Relaxed crystal structures

FeCoB (Fmmm), relaxed in PBEsol:
{"group": "Fmmm", "cell": {"a": 6.942, "b": 7.128, "c": 4.13}, "sites": [["Fe", "8g", 0.1657, 0, 0], ["Co", "8h", 0, 0.3354, 0], ["B", "8f", 0.25, 0.25, 0.25]]}
